Relaxed structures from a DFT study of rutile TiO2 with 2 Al for Ti and 1 O vacancy in 8 formula units; lowest arrangement found, (110) film strained 50% of the way to the lattice of SnO2

They can include metastable forms, forms that only their symmetry keeps from distorting, and reference structures, such as a clean host or a free molecule. Many lattices were held, and may come from another functional. Learned potentials proposed many of the starting structures, and made any amorphous part.

A crystal, started in the rutile structure (2 Al, 15 O and 6 Ti atoms), relaxed in PBEsol while clamped as a (110) film:
23
Lattice="4.512 4.5094 0.0603 4.5811 -4.5811 0 -4.568 0.0144 -6.1901" pbc="T T T"
O 3.117 -1.464 -6.104
O 1.385 -3.192 -6.045
Ti 4.495 -0.112 -5.95
Ti -0.115 -0.103 -5.95
Al 2.131 2.112 -4.896
O 3.597 0.871 -4.681
O 0.886 3.581 -4.684
O 0.865 -0.904 -4.558
O -0.906 0.867 -4.562
Al 2.28 -2.298 -4.547
O 1.596 1.582 -3.155
O 1.389 -3.189 -3.141
O 3.167 -1.41 -3.14
Ti 0.308 0.29 -3.022
Ti 4.483 -0.09 -2.907
O 3.725 -3.669 -1.671
Ti 2.211 -2.395 -1.66
O 0.911 -0.852 -1.657
O 5.468 -0.99 -1.578
O 3.597 0.881 -1.564
Ti 2.166 2.171 -1.224
O 5.868 1.276 -0.093
O 3.158 -1.433 -0.023

A crystal, started in the rutile structure (2 Al, 15 O and 6 Ti atoms), relaxed in r2SCAN+rVV10 while clamped as a (110) film:
23
Lattice="4.5111 4.4946 0.0582 4.5712 -4.5712 0 -4.564 0.0155 -6.1844" pbc="T T T"
O 3.105 -1.457 -6.078
O 1.374 -3.175 -6.042
Ti -0.094 -0.123 -5.969
Ti 4.521 -0.15 -5.972
Al 2.153 2.09 -4.888
O 0.907 3.558 -4.698
O -0.905 0.86 -4.561
O 3.611 0.858 -4.643
Al 2.28 -2.306 -4.543
O 0.861 -0.914 -4.548
O 1.584 1.577 -3.16
O 1.389 -3.184 -3.14
O 3.155 -1.411 -3.135
Ti 0.29 0.293 -3.038
Ti 4.429 -0.036 -2.943
O 3.709 -3.674 -1.672
Ti 2.21 -2.391 -1.655
O 5.446 -0.974 -1.559
O 0.894 -0.854 -1.629
O 3.59 0.899 -1.569
Ti 2.141 2.202 -1.227
O 5.879 1.261 -0.077
O 3.163 -1.446 -0.021

A crystal, started in the rutile structure (Al2Ti6O15), relaxed in LDA while clamped as a (110) film:
{"group": "Cm", "cell": {"a": 13.698, "b": 6.429, "c": 6.313, "beta": 116.69}, "sites": [["Al", "2a", 0.1011, 0.5, 0.075], ["Al", "2a", 0.1314, 0, 0.6314], ["O", "2a", 0.0044, 0, 0.6913], ["O", "2a", 0.0113, 0, 0.3143], ["O", "2a", 0.2429, 0.5, 0.0969], ["O", "2a", 0.2449, 0, 0.941], ["O", "2a", 0.2466, 0, 0.5484], ["O", "2a", 0.4891, 0, 0.7797], ["O", "2a", 0.4964, 0, 0.186], ["O", "4b", 0.1185, 0.2044, 0.1168], ["O", "4b", 0.1304, 0.3066, 0.6288], ["O", "4b", 0.3662, 0.3077, 0.8731], ["O", "4b", 0.371, 0.2039, 0.3677], ["Ti", "2a", 0.0141, 0, 0.0037], ["Ti", "2a", 0.0163, 0.5, 0.4986], ["Ti", "2a", 0.2542, 0.5, 0.8208], ["Ti", "2a", 0.2611, 0, 0.2531], ["Ti", "2a", 0.3663, 0, 0.8519], ["Ti", "2a", 0.3984, 0.5, 0.3784]]}
